Relaxed point defects in AgPo2I (P21/c)

Each is one defect in a periodic cell, named by the atoms that it adds and removes. Nearby atoms may have rearranged, and its site needn't be the most stable one. Unless it was free, the lattice is the bulk crystal's, which may come from another functional.

One interstitial H atom (Ag12HI12Po24, charge +1), loosely relaxed in r2SCAN+rVV10:
49
Lattice="-9.3247 4.8648 -0.1343 -9.3247 -9.7297 -0.1343 3.1259 -4.8648 12.4069" pbc="T T T"
I -10.836 -5.621 1.115
I -10.852 -0.739 1.08
I -1.486 -0.746 1.222
Po -14.297 -3.846 1.453
Po -4.994 -3.865 1.593
Po -4.982 0.985 1.57
Po -7.591 2.451 1.632
Po -7.563 -7.177 1.703
Po -7.598 -2.366 1.659
Ag -12.683 -6.858 2.865
Ag -12.696 -1.926 2.853
Ag -9.068 -9.218 3.046
Ag -3.366 -1.966 2.987
Ag -9.073 -4.399 3.063
Ag -9.083 0.45 3.057
Po -14.192 -4.829 4.233
Po -16.792 -6.295 4.285
Po -4.85 -4.793 4.405
Po -4.846 0.06 4.381
Po -7.439 -6.296 4.488
Po -7.438 -1.436 4.454
I -10.943 -8.077 4.819
I -10.946 -3.171 4.796
I -1.605 -3.18 4.925
I -14.018 -6.573 7.219
I -4.605 -6.554 7.348
I -4.558 -1.708 7.354
Po -8.062 -8.327 7.728
Po -10.679 -4.772 7.713
Po -8.022 -3.428 7.702
Po -10.621 -9.903 7.767
Po 1.218 -3.419 7.831
Po -1.36 -4.938 7.9
Ag -11.841 -7.532 8.67
Ag -6.531 -0.554 8.953
Ag -6.453 -5.376 9.122
Ag -6.464 -10.19 9.201
Ag -2.871 -7.695 9.334
Ag -2.828 -2.924 9.32
H -12.957 -8.288 9.975
Po -7.967 -12.249 10.512
Po -7.969 -7.359 10.535
Po -10.576 -5.849 10.549
Po -7.931 -2.505 10.522
Po -10.524 -10.758 10.61
Po -1.201 -5.846 10.722
I -14.066 -9.149 10.965
I -4.669 -8.999 11.073
I -4.694 -4.134 11.061

One interstitial H atom (Ag12HI12Po24, charge -1), loosely relaxed in r2SCAN+rVV10:
49
Lattice="-9.3247 4.8648 -0.1343 -9.3247 -9.7297 -0.1343 3.1259 -4.8648 12.4069" pbc="T T T"
I -10.874 -5.559 1.065
I -1.533 -0.761 1.269
Po -14.298 -3.79 1.398
I -10.868 -0.377 1.453
Po -7.566 -7.105 1.578
Po -5.018 -3.807 1.587
Po -5.001 1.024 1.592
Po -7.631 -2.328 1.68
Po -7.552 2.549 1.707
Ag -12.776 -6.71 2.805
Ag -12.684 -1.971 2.938
Ag -9.136 -9.05 2.95
Ag -9.067 -4.446 3.02
Ag -3.359 -1.985 3.069
Ag -8.958 0.686 3.337
Po -14.226 -4.709 4.227
Po -7.431 -6.337 4.429
Po -4.877 -4.76 4.407
Po -4.856 0.073 4.405
Po -7.578 -10.888 4.521
Po -7.45 -1.424 4.497
I -11.061 -8.006 4.712
I -10.903 -3.232 4.827
I -1.668 -3.111 5.09
Po -7.957 -8.801 7.182
I -13.831 -6.619 7.198
I -4.646 -6.634 7.309
I -4.678 -1.73 7.409
Po -10.64 -9.902 7.688
Po -10.671 -5.031 7.832
Po -8.086 -3.529 7.751
Po 1.168 -3.514 7.863
Po -1.41 -5.057 7.96
Ag -6.475 -10.407 9.04
Ag -12.09 -7.893 9.109
Ag -6.527 -5.497 9.132
Ag -2.865 -7.813 9.249
Ag -6.53 -0.505 9.178
Ag -2.91 -3.002 9.31
Po -8.013 -12.323 10.531
Po -10.605 -10.808 10.535
Po -7.947 -7.559 10.497
Po -7.944 -2.602 10.556
Po -10.521 -6.021 10.65
Po -1.243 -5.987 10.776
I -14.005 -9.021 10.894
I -4.747 -9.051 10.985
I -4.716 -4.347 11.017
H -7.599 -6.823 12.131

One interstitial H atom (Ag12HI12Po24, atomic moments summing to 0.6 μB), loosely relaxed in r2SCAN+rVV10:
49
Lattice="-9.3247 4.8648 -0.1343 -9.3247 -9.7297 -0.1343 3.1259 -4.8648 12.4069" pbc="T T T"
I -10.87 -5.574 1.07
I -1.546 -0.747 1.277
Po -14.287 -3.816 1.403
I -10.899 -0.414 1.398
Po -7.565 -7.162 1.584
Po -5.02 -3.794 1.582
Po -5.025 1.039 1.595
Po -7.632 -2.337 1.667
Po -7.603 2.558 1.679
Ag -12.735 -6.761 2.821
Ag -12.695 -1.978 2.946
Ag -9.09 -9.148 2.981
Ag -9.073 -4.433 3.023
Ag -3.367 -1.977 3.089
Ag -8.996 0.652 3.278
Po -14.158 -4.728 4.234
Po -7.428 -6.323 4.41
Po -16.809 -6.116 4.407
Po -4.877 -4.759 4.396
Po -4.893 0.078 4.408
Po -7.474 -1.429 4.479
I -11.027 -8.062 4.725
I -10.912 -3.225 4.827
I -1.635 -3.091 5.077
Po -7.961 -8.804 7.205
I -13.848 -6.628 7.188
I -4.659 -6.63 7.323
I -4.625 -1.713 7.396
Po -10.667 -9.833 7.699
Po -10.661 -5.005 7.821
Po -8.086 -3.492 7.762
Po 1.181 -3.553 7.876
Po -1.419 -5.05 7.968
Ag -6.457 -10.395 9.061
Ag -12.126 -7.818 9.144
Ag -6.542 -5.495 9.114
Ag -6.51 -0.554 9.164
Ag -2.865 -7.806 9.252
Ag -2.932 -3.036 9.339
Po -8.002 -12.314 10.529
Po -10.605 -10.835 10.524
Po -7.969 -7.561 10.49
Po -10.518 -5.983 10.641
Po -7.971 -2.586 10.571
Po -1.262 -5.964 10.784
I -13.999 -9.044 10.886
I -4.742 -9.045 10.988
I -4.783 -4.265 11.08
H -7.538 -6.683 12.049
